Relaxed crystal structures

NaSi2P3 (Cmc21), relaxed in HSE06:
{"group": "Cmc2_1", "cell": {"a": 11.764, "b": 6.965, "c": 6.08}, "sites": [["Na", "4a", 0, 0.348, 0.98], ["Si", "8b", 0.1665, 0.8499, 0.042], ["P", "8b", 0.1987, 0.8533, 0.4091], ["P", "4a", 0, 0.7391, 0.9337]]}

KP3 (R3), relaxed in HSE06:
{"group": "R3", "cell": {"a": 13.224, "c": 15.392}, "sites": [["K", "9b", 0.2884, 0.2784, 0.25], ["K", "9b", 0.7405, 0.6905, 0.0351], ["P", "3a", 0, 0, 0.1276], ["P", "9b", 0.1314, 0.1589, 0.0633], ["P", "9b", 0.0887, 0.1062, 0.9303], ["P", "3a", 0, 0, 0.6238], ["P", "3a", 0, 0, 0.3794], ["P", "9b", 0.0749, 0.2523, 0.5027], ["P", "9b", 0.1746, 0.0732, 0.5587], ["P", "9b", 0.1485, 0.1557, 0.443]]}

KP3 (P1), relaxed in HSE06:
{"group": "P1", "cell": {"a": 7.875, "b": 8.163, "c": 11.187, "alpha": 89.71, "beta": 91.7, "gamma": 91.59}, "sites": [["K", "1a", 0.488, 0, 0.232], ["K", "1a", 0.056, 0.5064, 0.2112], ["K", "1a", 0.4566, 0.0032, 0.8421], ["K", "1a", -0.0051, 0.5755, 0.794], ["K", "1a", 0.579, 0.4695, 0.061], ["K", "1a", -0.0388, 0.0111, 0.5205], ["P", "1a", 0.2458, 0.2284, 0.0515], ["P", "1a", 1.0866, 0.0432, 0.1407], ["P", "1a", 0.1224, 0.2294, 0.8797], ["P", "1a", 0.0999, 0.8432, 1.0134], ["P", "1a", 0.8354, 0.1411, 0.105], ["P", "1a", 0.8473, 0.1684, 0.916], ["P", "1a", 1.0181, 0.97, 0.8551], ["P", "1a", 0.3622, 0.7068, 0.5092], ["P", "1a", 0.6674, 0.3566, 0.5337], ["P", "1a", 0.5754, 0.6051, 0.7764], ["P", "1a", 0.7306, 0.6937, 0.3394], ["P", "1a", 0.233, 0.305, 0.4461], ["P", "1a", 0.603, 0.7543, 0.6176], ["P", "1a", 0.4909, 0.3824, 0.6857], ["P", "1a", 0.4658, 0.6146, 0.3381], ["P", "1a", 0.4825, 0.3513, 0.3765], ["P", "1a", 0.2635, 0.475, 0.5922], ["P", "1a", 0.7846, 0.6092, 0.52]]}

KNa2P9 (P1), relaxed in HSE06:
{"group": "P1", "cell": {"a": 7.5, "b": 7.942, "c": 10.725, "alpha": 89.52, "beta": 91.12, "gamma": 81.93}, "sites": [["Na", "1a", 0.488, 0, 0.225], ["Na", "1a", -0.0282, 0.3918, 0.2467], ["Na", "1a", 0.3158, 0.1134, 0.781], ["Na", "1a", 0.9092, 0.6328, 0.7967], ["K", "1a", 0.4072, 0.5665, 0.0016], ["K", "1a", 0.891, 0.0092, 0.504], ["P", "1a", 0.1441, 0.2795, 0.0115], ["P", "1a", -0.1022, 0.0448, 0.1841], ["P", "1a", -0.1211, 0.3267, 0.9311], ["P", "1a", 0.1428, 1.0177, 0.0753], ["P", "1a", 0.7153, 0.1675, 0.0458], ["P", "1a", 0.8213, 0.074, 0.86], ["P", "1a", 0.0656, 0.9078, 0.8998], ["P", "1a", 0.2487, 0.722, 0.4707], ["P", "1a", 0.6337, 0.375, 0.5379], ["P", "1a", 0.5342, 0.7196, 0.7344], ["P", "1a", 0.6005, 0.6299, 0.2675], ["P", "1a", 0.1851, 0.2939, 0.5139], ["P", "1a", 0.5056, 0.8055, 0.5427], ["P", "1a", 0.4665, 0.4672, 0.6997], ["P", "1a", 0.3407, 0.5559, 0.3116], ["P", "1a", 0.4221, 0.3083, 0.4045], ["P", "1a", 0.1973, 0.5284, 0.6129], ["P", "1a", 0.7064, 0.6176, 0.457]]}

Na4CaP14 (R-3), relaxed in HSE06:
{"group": "R-3", "cell": {"a": 7.1, "c": 35.12}, "sites": [["Ca", "3a", 0, 0, 0], ["Na", "6c", 0, 0, 0.1366], ["Na", "6c", 0, 0, 0.3896], ["P", "6c", 0, 0, 0.3082], ["P", "18f", 0.2979, 0.0593, 0.2809], ["P", "18f", 0.2033, 0.0482, 0.223]]}

K2Na2CaP14 (R-3), relaxed in HSE06:
{"group": "R-3", "cell": {"a": 7.246, "c": 36.661}, "sites": [["Ca", "3a", 0, 0, 0], ["K", "6c", 0, 0, 0.14], ["Na", "6c", 0, 0, 0.3868], ["P", "6c", 0, 0, 0.31], ["P", "18f", 0.2908, 0.0509, 0.2841], ["P", "18f", 0.1967, 0.0411, 0.2287]]}

Na2GeSi3P6 (C2), relaxed in HSE06:
{"group": "C2", "cell": {"a": 10.193, "b": 10.195, "c": 19.838, "beta": 97.32}, "sites": [["Na", "4c", 0.0484, 0, 0.3138], ["Na", "4c", 0.103, 0.6237, 0.8152], ["Na", "4c", 0.1411, 0.3731, 0.1843], ["Na", "4c", 0.1963, 0.2479, 0.6831], ["Si", "2a", 0, 0.2758, 0], ["Si", "2a", 0, 0.777, 0], ["Si", "2b", 0, 0.4019, 0.5], ["Si", "2b", 0, 0.9007, 0.5], ["Ge", "4c", 0.0304, 0.6517, 0.6325], ["Ge", "4c", 0.036, 0.0269, 0.1324], ["Si", "4c", 0.2157, 0.2805, 0.8681], ["Si", "4c", 0.2188, 0.4051, 0.3681], ["Si", "4c", 0.2486, 0.0266, 0.9956], ["Si", "4c", 0.2505, 0.6513, 0.504], ["P", "4c", 0.0633, 0.1709, 0.8011], ["P", "4c", 0.0953, 0.5392, 0.2992], ["P", "4c", 0.0979, 0.2706, 0.4271], ["P", "4c", 0.1028, 0.4105, 0.9327], ["P", "4c", 0.1167, 0.8883, 0.9279], ["P", "4c", 0.1199, 0.7846, 0.4332], ["P", "4c", 0.1338, 0.646, 0.0732], ["P", "4c", 0.136, 0.035, 0.5675], ["P", "4c", 0.1529, 0.5131, 0.5719], ["P", "4c", 0.1534, 0.1597, 0.0665], ["P", "4c", 0.163, 0.7952, 0.6994], ["P", "4c", 0.1954, 0.9146, 0.2012]]}

KLi2P9 (P1), relaxed in HSE06:
{"group": "P1", "cell": {"a": 7.649, "b": 7.571, "c": 10.615, "alpha": 97.46, "beta": 90.06, "gamma": 82.49}, "sites": [["Li", "1a", 0.488, 0, 0.225], ["Li", "1a", 0.9344, 0.3716, 0.2486], ["Li", "1a", 0.2325, -0.0036, 0.8592], ["Li", "1a", 0.8049, 0.6884, 0.7223], ["K", "1a", 0.4466, 0.4705, 0.9971], ["K", "1a", 0.8537, 0.0429, 0.5214], ["P", "1a", 0.1148, 0.2459, 0.0367], ["P", "1a", 0.9509, 0.9037, 0.1761], ["P", "1a", 0.8515, 0.1971, 0.9723], ["P", "1a", 0.1957, 0.9955, 0.1096], ["P", "1a", 0.7535, 0.1225, 0.1482], ["P", "1a", 0.922, 0.9428, 0.8513], ["P", "1a", 0.0599, 0.7856, 0.9841], ["P", "1a", 0.2115, 0.7711, 0.4754], ["P", "1a", 0.5567, 0.3936, 0.5264], ["P", "1a", 0.4629, 0.7504, 0.7547], ["P", "1a", 0.5869, 0.6645, 0.2812], ["P", "1a", 0.1156, 0.3329, 0.4593], ["P", "1a", 0.4539, 0.8531, 0.5719], ["P", "1a", 0.3733, 0.4935, 0.6896], ["P", "1a", 0.3224, 0.5947, 0.3005], ["P", "1a", 0.3697, 0.3305, 0.3698], ["P", "1a", 0.1256, 0.5722, 0.5924], ["P", "1a", 0.6531, 0.6465, 0.4784]]}

LiP3 (P1), relaxed in r2SCAN:
{"group": "P1", "cell": {"a": 7.51, "b": 7.428, "c": 9.077, "alpha": 91, "beta": 91.05, "gamma": 81.65}, "sites": [["Li", "1a", 0.488, 0, 0.225], ["Li", "1a", 0.8951, 0.4002, 0.2558], ["Li", "1a", 0.2334, 1.0956, 0.7753], ["Li", "1a", 0.8271, 0.5866, 0.8096], ["Li", "1a", 0.2416, 0.5629, 1.0428], ["Li", "1a", 0.956, -0.0061, 0.5183], ["P", "1a", 0.1056, 0.2759, 0.0125], ["P", "1a", 0.8891, 0.9738, 0.2014], ["P", "1a", 0.8451, 0.2436, 0.9157], ["P", "1a", 0.1646, 1.0294, 0.1326], ["P", "1a", 0.7044, 0.1949, 0.1162], ["P", "1a", 0.9069, 0.9747, 0.8108], ["P", "1a", 0.0204, 0.8335, 1.0006], ["P", "1a", 0.2069, 0.7138, 0.5216], ["P", "1a", 0.5974, 0.334, 0.5633], ["P", "1a", 0.4764, 0.6254, 0.8569], ["P", "1a", 0.5952, 0.6693, 0.3052], ["P", "1a", 0.1291, 0.274, 0.49], ["P", "1a", 0.44, 0.7888, 0.6569], ["P", "1a", 0.4163, 0.3751, 0.7533], ["P", "1a", 0.3347, 0.5753, 0.3149], ["P", "1a", 0.3883, 0.2906, 0.3887], ["P", "1a", 0.1473, 0.4849, 0.6549], ["P", "1a", 0.6601, 0.6224, 0.5357]]}

NaP3 (C2221), relaxed in r2SCAN:
{"group": "C222_1", "cell": {"a": 14.195, "b": 5.881, "c": 4.637}, "sites": [["Na", "4a", 0.3128, 0, 0], ["P", "4a", 0.8394, 0, 0], ["P", "8c", 0.0707, 0.1441, 0.1597]]}

NaSiP3 (P-421m), relaxed in HSE06:
{"group": "P-42_1m", "cell": {"a": 5.105, "c": 8.022}, "sites": [["Na", "2b", 0, 0, 0.5], ["Si", "2a", 0, 0, 0], ["P", "4e", 0.2565, 0.7565, 0.1712], ["P", "2c", 0, 0.5, 0.3121]]}

LiSiP3 (P-421m), relaxed in HSE06:
{"group": "P-42_1m", "cell": {"a": 4.995, "c": 7.564}, "sites": [["Li", "2b", 0, 0, 0.5], ["Si", "2a", 0, 0, 0], ["P", "4e", 0.2604, 0.7604, 0.1849], ["P", "2c", 0, 0.5, 0.3392]]}

K3NaLi2P18 (P1), relaxed in HSE06:
{"group": "P1", "cell": {"a": 7.941, "b": 7.476, "c": 10.574, "alpha": 90.4, "beta": 88.12, "gamma": 82.36}, "sites": [["Li", "1a", 0.488, 0, 0.225], ["K", "1a", 0.9556, 0.445, 0.2395], ["Li", "1a", 0.2481, 0.9296, 0.8476], ["Na", "1a", 0.8553, 0.5326, 0.7945], ["K", "1a", 0.4391, 0.4484, 0.0281], ["K", "1a", 0.8731, 0.9819, 0.5431], ["P", "1a", 0.1337, 0.2089, 0.9858], ["P", "1a", 0.9433, 0.9247, 0.1913], ["P", "1a", 0.877, 0.1657, 0.9359], ["P", "1a", 0.1929, 0.9872, 0.1097], ["P", "1a", 0.7576, 0.128, 0.1204], ["P", "1a", 0.9386, 0.891, 0.8607], ["P", "1a", 0.0581, 0.764, 0.0206], ["P", "1a", 0.2273, 0.7169, 0.5058], ["P", "1a", 0.588, 0.3467, 0.5347], ["P", "1a", 0.4895, 0.6747, 0.7644], ["P", "1a", 0.5611, 0.6648, 0.2857], ["P", "1a", 0.1641, 0.2624, 0.5009], ["P", "1a", 0.4666, 0.8018, 0.5806], ["P", "1a", 0.4244, 0.4124, 0.7089], ["P", "1a", 0.3203, 0.5712, 0.3277], ["P", "1a", 0.394, 0.2933, 0.3942], ["P", "1a", 0.1735, 0.4864, 0.6274], ["P", "1a", 0.6571, 0.6172, 0.4746]]}

K4NaLiP18 (P1), relaxed in r2SCAN:
{"group": "P1", "cell": {"a": 7.848, "b": 7.658, "c": 10.598, "alpha": 86.99, "beta": 90.77, "gamma": 83.67}, "sites": [["Li", "1a", 0.4771, 0.0046, 0.2279], ["K", "1a", 0.9434, 0.4534, 0.2424], ["K", "1a", 0.3134, 0.0089, 0.7991], ["Na", "1a", 0.9148, 0.5449, 0.8176], ["K", "1a", 0.4362, 0.4609, 0.0325], ["K", "1a", 0.8835, 0.9663, 0.5252], ["P", "1a", 0.1052, 0.2484, 0.0039], ["P", "1a", 0.9381, 0.9228, 0.1932], ["P", "1a", 0.8478, 0.1978, 0.9446], ["P", "1a", 0.1824, 0.0108, 0.1124], ["P", "1a", 0.7442, 0.1259, 0.1287], ["P", "1a", 0.9036, 0.9427, 0.8605], ["P", "1a", 0.0455, 0.8024, 0.0134], ["P", "1a", 0.2457, 0.6997, 0.5082], ["P", "1a", 0.6086, 0.3294, 0.525], ["P", "1a", 0.5471, 0.6238, 0.7618], ["P", "1a", 0.5561, 0.6695, 0.2801], ["P", "1a", 0.1718, 0.2536, 0.508], ["P", "1a", 0.5033, 0.7666, 0.58], ["P", "1a", 0.467, 0.3789, 0.7042], ["P", "1a", 0.3148, 0.5741, 0.3272], ["P", "1a", 0.3901, 0.2944, 0.392], ["P", "1a", 0.2022, 0.4633, 0.6323], ["P", "1a", 0.6775, 0.6012, 0.4651]]}

K3Na2LiP18 (P1), relaxed in r2SCAN:
{"group": "P1", "cell": {"a": 7.926, "b": 7.481, "c": 10.497, "alpha": 87.42, "beta": 88.84, "gamma": 82.82}, "sites": [["Li", "1a", 0.4796, 0.004, 0.2236], ["K", "1a", 0.9472, 0.4489, 0.2412], ["Na", "1a", 0.2691, 0.0367, 0.7783], ["Na", "1a", 0.8766, 0.5496, 0.8115], ["K", "1a", 0.4326, 0.4553, 0.0326], ["K", "1a", 0.872, 0.9692, 0.53], ["P", "1a", 0.1081, 0.2498, 0.9878], ["P", "1a", 0.9446, 0.9283, 0.1925], ["P", "1a", 0.8587, 0.1845, 0.9327], ["P", "1a", 0.1878, 0.019, 0.1086], ["P", "1a", 0.7483, 0.125, 0.1202], ["P", "1a", 0.9379, 0.9182, 0.8573], ["P", "1a", 0.0712, 0.7916, 0.0183], ["P", "1a", 0.2324, 0.7103, 0.5049], ["P", "1a", 0.5956, 0.3346, 0.536], ["P", "1a", 0.5095, 0.655, 0.7657], ["P", "1a", 0.5556, 0.6639, 0.2793], ["P", "1a", 0.1663, 0.2525, 0.5158], ["P", "1a", 0.4801, 0.7867, 0.5786], ["P", "1a", 0.4409, 0.3963, 0.713], ["P", "1a", 0.3152, 0.5683, 0.3277], ["P", "1a", 0.391, 0.2865, 0.4002], ["P", "1a", 0.1832, 0.4769, 0.6354], ["P", "1a", 0.6633, 0.6089, 0.4682]]}

K3Na2LiAsP17 (P1), relaxed in r2SCAN:
{"group": "P1", "cell": {"a": 7.945, "b": 7.505, "c": 10.491, "alpha": 87.7, "beta": 88.5, "gamma": 82.98}, "sites": [["Li", "1a", 0.4813, 0.0043, 0.225], ["K", "1a", 0.9475, 0.4459, 0.2449], ["Na", "1a", 0.2684, 0.0407, 0.7759], ["Na", "1a", 0.8716, 0.549, 0.8081], ["K", "1a", 0.4453, 0.4398, 0.0336], ["K", "1a", 0.8717, 0.9707, 0.5295], ["P", "1a", 0.1077, 0.2535, 0.9868], ["P", "1a", 0.9501, 0.9351, 0.1968], ["P", "1a", 0.8606, 0.1818, 0.9329], ["P", "1a", 0.1899, 0.0301, 0.111], ["P", "1a", 0.7515, 0.1221, 0.1215], ["P", "1a", 0.9382, 0.921, 0.8513], ["As", "1a", 0.0835, 0.7796, 0.0158], ["P", "1a", 0.2316, 0.7088, 0.506], ["P", "1a", 0.5945, 0.3361, 0.5347], ["P", "1a", 0.506, 0.6535, 0.7671], ["P", "1a", 0.5561, 0.6648, 0.2795], ["P", "1a", 0.1668, 0.2521, 0.5139], ["P", "1a", 0.4779, 0.7858, 0.5806], ["P", "1a", 0.4387, 0.396, 0.7123], ["P", "1a", 0.316, 0.5685, 0.3275], ["P", "1a", 0.3917, 0.2877, 0.3986], ["P", "1a", 0.1821, 0.4754, 0.635], ["P", "1a", 0.6617, 0.6105, 0.4685]]}

K3Na2LiAsP17 (P1), relaxed in HSE06:
{"group": "P1", "cell": {"a": 7.955, "b": 7.57, "c": 10.599, "alpha": 87.92, "beta": 87.87, "gamma": 83.03}, "sites": [["Li", "1a", 0.4822, 0.0028, 0.2205], ["K", "1a", 0.9443, 0.4462, 0.243], ["Na", "1a", 0.2658, 0.0434, 0.772], ["Na", "1a", 0.8728, 0.5471, 0.8086], ["K", "1a", 0.4447, 0.4418, 0.0338], ["K", "1a", 0.8727, 0.9714, 0.5319], ["P", "1a", 0.11, 0.25, 0.9869], ["P", "1a", 0.9511, 0.9384, 0.196], ["P", "1a", 0.8649, 0.1773, 0.9349], ["P", "1a", 0.1901, 0.03, 0.1106], ["P", "1a", 0.7535, 0.123, 0.1214], ["P", "1a", 0.943, 0.9181, 0.8551], ["As", "1a", 0.0856, 0.7827, 0.0191], ["P", "1a", 0.23, 0.7023, 0.5122], ["P", "1a", 0.5919, 0.3369, 0.5261], ["P", "1a", 0.5089, 0.6397, 0.7637], ["P", "1a", 0.5477, 0.6682, 0.2814], ["P", "1a", 0.1667, 0.2522, 0.5121], ["P", "1a", 0.4749, 0.7774, 0.5826], ["P", "1a", 0.4413, 0.3873, 0.7053], ["P", "1a", 0.3093, 0.5704, 0.3318], ["P", "1a", 0.3885, 0.2923, 0.3948], ["P", "1a", 0.1845, 0.4684, 0.636], ["P", "1a", 0.6564, 0.6101, 0.4655]]}

K3Na2LiAsP17 (P1), relaxed in HSE06:
{"group": "P1", "cell": {"a": 7.682, "b": 7.745, "c": 10.677, "alpha": 89.28, "beta": 91.21, "gamma": 83}, "sites": [["Na", "1a", 0.488, 0, 0.225], ["K", "1a", 0.9644, 0.3937, 0.2516], ["Na", "1a", 0.3555, 0.0376, 0.7954], ["Li", "1a", 0.9354, 0.5728, 0.826], ["K", "1a", 0.4135, 0.5273, 0.0273], ["K", "1a", 0.9, -0.041, 0.5202], ["P", "1a", 0.1995, 0.1936, 0.0252], ["P", "1a", 0.9166, -0.0256, 0.186], ["P", "1a", 0.9484, 0.2754, 0.9404], ["P", "1a", 0.1585, -0.0696, 0.0819], ["P", "1a", 0.7601, 0.1251, 0.0477], ["P", "1a", 0.8586, 0.0335, 0.8596], ["P", "1a", 0.0751, 0.8393, 0.8997], ["P", "1a", 0.2699, 0.6911, 0.5316], ["P", "1a", 0.6431, 0.3302, 0.5481], ["P", "1a", 0.5988, 0.6438, 0.773], ["P", "1a", 0.5723, 0.6329, 0.2969], ["As", "1a", 0.1963, 0.2393, 0.5498], ["P", "1a", 0.5338, 0.7656, 0.5912], ["P", "1a", 0.5078, 0.3969, 0.727], ["P", "1a", 0.329, 0.5469, 0.3549], ["P", "1a", 0.4221, 0.2815, 0.4217], ["P", "1a", 0.2336, 0.4777, 0.6662], ["P", "1a", 0.7063, 0.59, 0.477]]}
